Relaxed surfaces of YAlB4 (Cmmm)

Miller indices refer to the conventional cell with roughly a = 7.4 Å, b = 9.4 Å, c = 3.5 Å. A slab's termination, or an adsorbate's site, needn't be the most stable one. Unless it was free, the lattice is the bulk crystal's, which may come from another functional.

A (221) slab (10 Al, 40 B and 10 Y atoms), relaxed in r2SCAN:
60
Lattice="5.9495 0 0 1.4246 9.1697 0 0 0 25.3676" pbc="T T F"
B 1.405 0.926 7.826
B 3.023 0.906 7.839
Al 2.201 3.054 7.931
B 2.122 5.482 7.91
Y 3.663 7.532 7.952
B 5.186 5.304 8.114
Al 6.572 7.031 8.158
Y 5.175 2.561 8.409
B 3.61 4.836 8.443
B 0.154 0.039 8.637
B 4.27 0.002 8.642
B 0.752 4.728 8.571
B 1.268 3.638 9.927
B 3.118 3.648 9.934
B 2.104 8.133 9.981
Al 2.223 5.781 10.126
B 5.204 8.016 10.134
Y 2.227 1.103 10.301
Al 5.138 0.638 10.703
Y 5.161 5.328 10.712
B 3.611 7.568 10.684
B 6.7 7.464 10.809
B 4.24 2.741 10.965
B 6.118 2.764 10.959
B 1.255 6.403 12.142
B 3.138 6.418 12.137
B 0.671 1.718 12.278
B 3.775 1.607 12.4
Al 2.238 8.519 12.368
Y 2.216 3.868 12.462
Y 5.158 8.068 12.905
B 2.174 1.158 12.968
Al 5.136 3.416 12.999
B 5.278 1.047 13.089
B 4.236 5.517 13.23
B 6.119 5.532 13.226
B 1.71 0.024 14.402
B 5.781 0.001 14.409
B 6.623 4.472 14.559
Al 0.811 2.127 14.665
B 3.763 4.367 14.684
Y 2.213 6.608 14.656
Y 3.722 1.663 15.066
B 2.17 3.919 15.233
Al 5.152 6.154 15.242
B 5.271 3.802 15.386
B 4.256 8.288 15.433
B 6.106 8.297 15.441
B 5.796 2.726 16.731
B 1.679 2.763 16.726
B 6.622 7.207 16.797
B 3.764 7.099 16.925
Y 0.774 0.204 16.959
Al 0.802 4.904 17.209
B 2.188 6.631 17.254
Y 3.711 4.403 17.415
Al 5.173 8.881 17.437
B 4.544 1.839 17.541
B 2.926 1.859 17.528
B 5.252 6.453 17.458

A (001) slab (6 Al, 24 B and 6 Y atoms), relaxed in r2SCAN:
36
Lattice="5.9495 0 0 -1.4246 5.7764 0 0 0 25.9823" pbc="T T F"
Al 0.74 0.95 7.848
Y 0.799 4.038 7.85
B 2.193 0.351 9.485
B 5.248 0.522 9.472
B -0.195 2.2 9.482
B 1.723 2.193 9.468
B 2.813 3.609 9.452
B 4.681 3.569 9.453
B -0.762 5.231 9.491
B 2.343 5.386 9.48
Al 0.818 1.041 11.207
Y 3.73 1.74 11.152
Y 0.793 4.038 11.246
Al 3.706 4.73 11.185
B 2.18 0.363 12.99
B 5.272 0.53 12.974
B -0.169 2.2 12.991
B 1.713 2.186 12.997
B 2.812 3.591 12.986
B 4.693 3.576 12.991
B -0.747 5.246 13.008
B 2.345 5.413 12.992
Y 3.731 1.738 14.737
Al 0.819 1.047 14.798
Y 0.795 4.037 14.83
Al 3.707 4.735 14.775
B 2.182 0.39 16.502
B 5.287 0.545 16.491
B -0.157 2.207 16.53
B 1.711 2.167 16.53
B 2.802 3.583 16.514
B 4.72 3.576 16.5
B -0.723 5.255 16.51
B 2.332 5.426 16.497
Y 3.726 1.738 18.132
Al 3.784 4.826 18.134

A (131) slab (10 Al, 40 B and 10 Y atoms), relaxed in r2SCAN:
60
Lattice="6.9336 0 0 -2.0539 7.8931 0 0 0 25.3365" pbc="T T F"
B 4.945 0.615 7.84
B 3.693 1.622 7.836
Al 5.655 2.737 7.883
B 0.433 4.337 7.856
Y 0.616 6.988 7.914
B 4.865 6.322 8.136
Y 3.079 4.267 8.307
B -1.157 4.93 8.447
Al 0.153 0.589 8.465
B 3.315 6.971 8.567
B 2.204 1.685 8.676
B 0.899 2.881 8.651
B 5.38 3.706 9.938
B 2.292 6.344 9.929
B -0.245 2.549 9.95
Al 0.514 4.79 10.032
B 1.8 0.505 10.155
Y 4.464 1.169 10.295
Y 4.952 6.316 10.692
B 0.669 6.984 10.661
Al 1.931 2.681 10.8
B 0.181 1.121 10.864
B 2.708 4.922 10.886
B 3.993 3.735 10.961
B 1.562 4.633 12.144
B 0.263 5.801 12.112
B 6.183 0.505 12.232
Al 2.347 6.854 12.258
B 3.598 2.578 12.392
Y -0.671 3.242 12.455
Y 1.894 0.486 12.881
B 4.558 1.15 12.945
B 1.973 3.224 13.105
Al 3.755 4.768 13.079
B -1.095 5.821 13.224
B 4.54 6.989 13.192
B 2.109 7.887 14.375
Al 6.225 1.048 14.536
B 1.041 2.608 14.472
B 3.395 6.7 14.451
Y 1.15 5.306 14.644
B 5.433 4.638 14.676
Y 3.692 2.56 15.042
B -0.577 3.223 15.181
Al -1.346 6.832 15.305
B 2.776 0.022 15.398
B 1.467 1.18 15.386
B 3.811 5.278 15.407
B 0.324 0.848 16.686
B 5.952 2.043 16.66
B 2.787 4.65 16.769
Al 1.069 3.14 16.871
B 0.325 6.692 16.89
Y 3.023 7.355 17.029
B 1.237 5.3 17.201
Y 5.486 4.634 17.422
Al 2.501 0.992 17.453
B 4.463 2.106 17.5
B 3.211 3.114 17.496
B -1.265 7.284 17.481

A (201) slab (8 Al, 32 B and 8 Y atoms), relaxed in r2SCAN:
48
Lattice="6.9336 0 0 0.6062 6.9071 0 0 0 25.5208" pbc="T T F"
Al 6.648 6.09 8.004
B 1.808 1.657 8.19
B 5.073 4.647 8.446
B 2.786 0.566 8.848
B 0.807 2.726 8.848
Y 4.994 2.101 8.895
Y 2.53 4.791 8.895
B 6.751 4.136 9.061
B 4.71 6.364 9.061
B 2.424 2.221 9.709
Al 0.621 0.569 9.772
B 7.182 5.402 10.212
B 6.009 6.682 10.212
Al 4.992 4.573 10.614
B 3.332 3.052 10.861
B 5.861 1.054 11.322
B 1.562 5.746 11.322
Y 3.191 0.394 11.523
Y 0.672 3.144 11.523
B 4.949 2.501 11.618
B 2.924 4.711 11.618
B 0.562 0.515 12.108
Al 6.416 5.878 12.386
B 5.379 3.759 12.76
B 4.215 5.03 12.76
Al 3.177 2.911 13.135
B 1.492 1.367 13.413
B 6.669 4.077 13.903
B 4.645 6.287 13.903
Y 5.797 1.487 13.998
Y 1.989 5.644 13.998
B 3.126 0.828 14.199
B 1.098 3.042 14.199
B 6.262 5.736 14.66
Al 4.602 4.216 14.907
B 3.585 2.106 15.308
B 2.412 3.387 15.308
Al 1.432 1.312 15.749
B 7.17 6.568 15.811
B 4.884 2.425 16.46
B 2.842 4.653 16.46
Y 7.064 3.997 16.626
Y 4.6 6.687 16.626
B 6.201 1.316 16.673
B 1.853 6.062 16.673
B 4.521 4.142 17.075
B 0.246 0.225 17.331
Al 2.946 2.699 17.517
